Relaxed structures from a DFT study of one impact of a neutral 14 eV Ar atom on graphite(0001); on a line that passes 1.38 Å from C at the top and 1.31 Å from C at the top

They can include metastable forms, forms that only their symmetry keeps from distorting, and reference structures, such as a clean host or a free molecule. Many lattices were held, and may come from another functional. Learned potentials proposed many of the starting structures, and made any amorphous part.

A slab (186 C atoms), relaxed in PBEsol with the first 62 atoms held:
186
Lattice="-8.5915 -10.6292 0 13.501 -2.1258 0 0 0 20.7" pbc="T T F"
C -2.455 -11.338 2
C 0 -11.338 2
C 2.455 -11.338 2
C 4.909 -11.338 2
C -6.137 -10.629 2
C -3.682 -10.629 2
C -1.227 -10.629 2
C 1.227 -10.629 2
C 3.682 -10.629 2
C 6.137 -10.629 2
C -6.137 -9.212 2
C -3.682 -9.212 2
C -1.227 -9.212 2
C 1.227 -9.212 2
C 3.682 -9.212 2
C 6.137 -9.212 2
C -4.909 -8.503 2
C -2.455 -8.503 2
C 0 -8.503 2
C 2.455 -8.503 2
C 4.909 -8.503 2
C 7.364 -8.503 2
C -4.909 -7.086 2
C -2.455 -7.086 2
C 0 -7.086 2
C 2.455 -7.086 2
C 4.909 -7.086 2
C 7.364 -7.086 2
C -3.682 -6.378 2
C -1.227 -6.378 2
C 1.227 -6.378 2
C 3.682 -6.378 2
C 6.137 -6.378 2
C 8.592 -6.378 2
C -3.682 -4.96 2
C -1.227 -4.96 2
C 1.227 -4.96 2
C 3.682 -4.96 2
C 6.137 -4.96 2
C 8.592 -4.96 2
C 11.046 -4.96 2
C -2.455 -4.252 2
C 0 -4.252 2
C 2.455 -4.252 2
C 4.909 -4.252 2
C 7.364 -4.252 2
C 9.819 -4.252 2
C 0 -2.834 2
C 2.455 -2.834 2
C 4.91 -2.834 2
C 7.364 -2.834 2
C 9.819 -2.834 2
C 12.274 -2.834 2
C -1.227 -2.126 2
C 1.227 -2.126 2
C 3.682 -2.126 2
C 6.137 -2.126 2
C 8.592 -2.126 2
C 11.046 -2.126 2
C 1.227 -0.709 2
C 3.682 -0.709 2
C 0 0 2
C 1.227 -12.046 5.342
C 3.682 -12.046 5.342
C -6.137 -10.629 5.342
C -3.682 -10.629 5.342
C -1.227 -10.629 5.342
C 1.227 -10.629 5.342
C 3.682 -10.629 5.342
C 6.137 -10.629 5.342
C -7.364 -9.921 5.342
C -4.909 -9.921 5.342
C -2.455 -9.921 5.342
C 0 -9.921 5.342
C 2.455 -9.921 5.342
C 4.91 -9.921 5.342
C -4.909 -8.503 5.342
C -2.455 -8.503 5.342
C 0 -8.503 5.342
C 2.455 -8.503 5.342
C 4.909 -8.503 5.342
C 7.364 -8.503 5.342
C -6.137 -7.795 5.342
C -3.682 -7.795 5.342
C -1.227 -7.795 5.342
C 1.227 -7.795 5.342
C 3.682 -7.795 5.342
C 6.137 -7.795 5.342
C 8.592 -7.795 5.342
C -3.682 -6.378 5.342
C -1.227 -6.378 5.342
C 1.227 -6.378 5.342
C 3.682 -6.378 5.342
C 6.137 -6.378 5.342
C 8.592 -6.378 5.342
C -2.455 -5.669 5.342
C 0 -5.669 5.342
C 2.455 -5.669 5.342
C 4.909 -5.669 5.342
C 7.364 -5.669 5.342
C 9.819 -5.669 5.342
C -2.455 -4.252 5.342
C 0 -4.252 5.342
C 2.455 -4.252 5.342
C 4.909 -4.252 5.342
C 7.364 -4.252 5.342
C 9.819 -4.252 5.342
C -1.227 -3.543 5.342
C 1.227 -3.543 5.342
C 3.682 -3.543 5.342
C 6.137 -3.543 5.342
C 8.592 -3.543 5.342
C 11.046 -3.543 5.342
C -1.227 -2.126 5.342
C 1.227 -2.126 5.342
C 3.682 -2.126 5.342
C 6.137 -2.126 5.342
C 8.592 -2.126 5.342
C 11.046 -2.126 5.342
C 0 -1.417 5.342
C 2.455 -1.417 5.342
C 4.909 -1.417 5.342
C 7.364 -1.417 5.342
C 0 0 5.342
C -2.458 -11.339 8.709
C -0.003 -11.339 8.709
C 2.452 -11.339 8.709
C 4.906 -11.339 8.709
C -6.14 -10.631 8.709
C -3.685 -10.631 8.709
C -1.23 -10.631 8.709
C 1.224 -10.631 8.709
C 3.679 -10.631 8.709
C 6.134 -10.631 8.709
C -6.14 -9.213 8.709
C -3.685 -9.213 8.709
C -1.23 -9.213 8.709
C 1.224 -9.213 8.709
C 3.679 -9.213 8.709
C 6.134 -9.213 8.709
C -4.913 -8.505 8.709
C -2.458 -8.505 8.709
C -0.003 -8.505 8.709
C 2.452 -8.505 8.709
C 4.906 -8.505 8.709
C 7.361 -8.505 8.709
C -4.913 -7.087 8.709
C -2.458 -7.087 8.709
C -0.003 -7.087 8.709
C 2.452 -7.087 8.709
C 4.906 -7.087 8.709
C 7.361 -7.087 8.709
C -3.685 -6.379 8.709
C -1.23 -6.379 8.709
C 1.224 -6.379 8.709
C 3.679 -6.379 8.709
C 6.134 -6.379 8.709
C 8.588 -6.379 8.709
C -3.685 -4.962 8.709
C -1.23 -4.962 8.709
C 1.224 -4.962 8.709
C 3.679 -4.962 8.709
C 6.134 -4.962 8.709
C 8.588 -4.962 8.709
C 11.043 -4.962 8.709
C -2.458 -4.253 8.709
C -0.003 -4.253 8.709
C 2.452 -4.253 8.709
C 4.906 -4.253 8.709
C 7.361 -4.253 8.709
C 9.816 -4.253 8.709
C -0.003 -2.836 8.709
C 2.452 -2.836 8.709
C 4.906 -2.836 8.709
C 7.361 -2.836 8.709
C 9.816 -2.836 8.709
C 12.271 -2.836 8.709
C -1.23 -2.127 8.709
C 1.224 -2.127 8.709
C 3.679 -2.127 8.709
C 6.134 -2.127 8.709
C 8.588 -2.127 8.709
C 11.043 -2.127 8.709
C 13.498 -2.127 8.709
C 1.224 -0.71 8.709
C 3.679 -0.71 8.709

A slab (186 C atoms), relaxed in RPBE with the first 62 atoms held:
186
Lattice="-8.5915 -10.6292 0 13.501 -2.1258 0 0 0 20.7" pbc="T T F"
C -2.455 -11.338 2
C 0 -11.338 2
C 2.455 -11.338 2
C 4.909 -11.338 2
C -6.137 -10.629 2
C -3.682 -10.629 2
C -1.227 -10.629 2
C 1.227 -10.629 2
C 3.682 -10.629 2
C 6.137 -10.629 2
C -6.137 -9.212 2
C -3.682 -9.212 2
C -1.227 -9.212 2
C 1.227 -9.212 2
C 3.682 -9.212 2
C 6.137 -9.212 2
C -4.909 -8.503 2
C -2.455 -8.503 2
C 0 -8.503 2
C 2.455 -8.503 2
C 4.909 -8.503 2
C 7.364 -8.503 2
C -4.909 -7.086 2
C -2.455 -7.086 2
C 0 -7.086 2
C 2.455 -7.086 2
C 4.909 -7.086 2
C 7.364 -7.086 2
C -3.682 -6.378 2
C -1.227 -6.378 2
C 1.227 -6.378 2
C 3.682 -6.378 2
C 6.137 -6.378 2
C 8.592 -6.378 2
C -3.682 -4.96 2
C -1.227 -4.96 2
C 1.227 -4.96 2
C 3.682 -4.96 2
C 6.137 -4.96 2
C 8.592 -4.96 2
C 11.046 -4.96 2
C -2.455 -4.252 2
C 0 -4.252 2
C 2.455 -4.252 2
C 4.909 -4.252 2
C 7.364 -4.252 2
C 9.819 -4.252 2
C 0 -2.834 2
C 2.455 -2.834 2
C 4.91 -2.834 2
C 7.364 -2.834 2
C 9.819 -2.834 2
C 12.274 -2.834 2
C -1.227 -2.126 2
C 1.227 -2.126 2
C 3.682 -2.126 2
C 6.137 -2.126 2
C 8.592 -2.126 2
C 11.046 -2.126 2
C 1.227 -0.709 2
C 3.682 -0.709 2
C 0 0 2
C 1.225 -12.047 6.879
C 3.68 -12.047 6.877
C -6.139 -10.63 6.879
C -3.684 -10.63 6.884
C -1.229 -10.63 6.883
C 1.225 -10.63 6.88
C 3.68 -10.63 6.879
C 6.135 -10.63 6.878
C -7.366 -9.921 6.877
C -4.911 -9.921 6.882
C -2.457 -9.921 6.884
C -0.002 -9.921 6.882
C 2.453 -9.921 6.881
C 4.908 -9.921 6.879
C -4.911 -8.504 6.881
C -2.457 -8.504 6.882
C -0.002 -8.504 6.882
C 2.453 -8.504 6.884
C 4.907 -8.504 6.881
C 7.362 -8.504 6.881
C -6.139 -7.796 6.88
C -3.684 -7.796 6.883
C -1.23 -7.796 6.881
C 1.225 -7.796 6.884
C 3.68 -7.796 6.884
C 6.135 -7.795 6.88
C 8.589 -7.796 6.884
C -3.684 -6.378 6.884
C -1.229 -6.378 6.882
C 1.225 -6.378 6.884
C 3.68 -6.378 6.884
C 6.134 -6.378 6.88
C 8.589 -6.378 6.884
C -2.457 -5.67 6.884
C -0.002 -5.67 6.882
C 2.453 -5.67 6.884
C 4.907 -5.67 6.881
C 7.362 -5.67 6.881
C 9.817 -5.67 6.884
C -2.457 -4.252 6.885
C -0.002 -4.252 6.881
C 2.453 -4.253 6.881
C 4.907 -4.252 6.88
C 7.362 -4.253 6.88
C 9.817 -4.252 6.881
C -1.229 -3.544 6.882
C 1.225 -3.544 6.88
C 3.68 -3.544 6.88
C 6.134 -3.544 6.88
C 8.589 -3.544 6.88
C 11.044 -3.544 6.879
C -1.23 -2.127 6.879
C 1.225 -2.127 6.878
C 3.68 -2.127 6.881
C 6.135 -2.127 6.883
C 8.589 -2.127 6.88
C 11.044 -2.127 6.877
C -0.002 -1.418 6.877
C 2.453 -1.418 6.879
C 4.907 -1.418 6.884
C 7.362 -1.418 6.883
C -0.002 -0.001 6.876
C -2.455 -11.338 14.334
C 0 -11.338 14.333
C 2.454 -11.338 14.331
C 4.909 -11.338 14.327
C -6.138 -10.629 14.328
C -3.683 -10.63 14.334
C -1.228 -10.63 14.335
C 1.227 -10.63 14.334
C 3.681 -10.63 14.33
C 6.136 -10.63 14.328
C -6.137 -9.213 14.329
C -3.683 -9.212 14.333
C -1.228 -9.212 14.335
C 1.227 -9.213 14.336
C 3.682 -9.212 14.333
C 6.136 -9.212 14.33
C -4.91 -8.504 14.332
C -2.455 -8.504 14.334
C 0 -8.504 14.336
C 2.454 -8.504 14.336
C 4.909 -8.504 14.331
C 7.364 -8.504 14.333
C -4.91 -7.087 14.334
C -2.455 -7.086 14.335
C -0.001 -7.087 14.336
C 2.454 -7.086 14.337
C 4.909 -7.086 14.333
C 7.364 -7.087 14.334
C -3.683 -6.378 14.336
C -1.228 -6.378 14.336
C 1.227 -6.378 14.337
C 3.681 -6.378 14.335
C 6.136 -6.378 14.332
C 8.591 -6.378 14.336
C -3.683 -4.961 14.338
C -1.228 -4.961 14.337
C 1.227 -4.961 14.335
C 3.681 -4.961 14.333
C 6.136 -4.961 14.331
C 8.591 -4.961 14.334
C 11.046 -4.961 14.335
C -2.455 -4.252 14.338
C -0.001 -4.252 14.335
C 2.454 -4.252 14.333
C 4.909 -4.252 14.331
C 7.364 -4.252 14.331
C 9.818 -4.252 14.333
C -0.001 -2.835 14.331
C 2.454 -2.835 14.33
C 4.909 -2.835 14.331
C 7.364 -2.835 14.331
C 9.819 -2.835 14.33
C 12.273 -2.835 14.328
C -1.228 -2.126 14.331
C 1.227 -2.126 14.329
C 3.682 -2.126 14.331
C 6.136 -2.126 14.332
C 8.591 -2.126 14.331
C 11.046 -2.126 14.329
C 1.227 -0.709 14.327
C 3.682 -0.709 14.331
C -0.001 -0.001 14.326
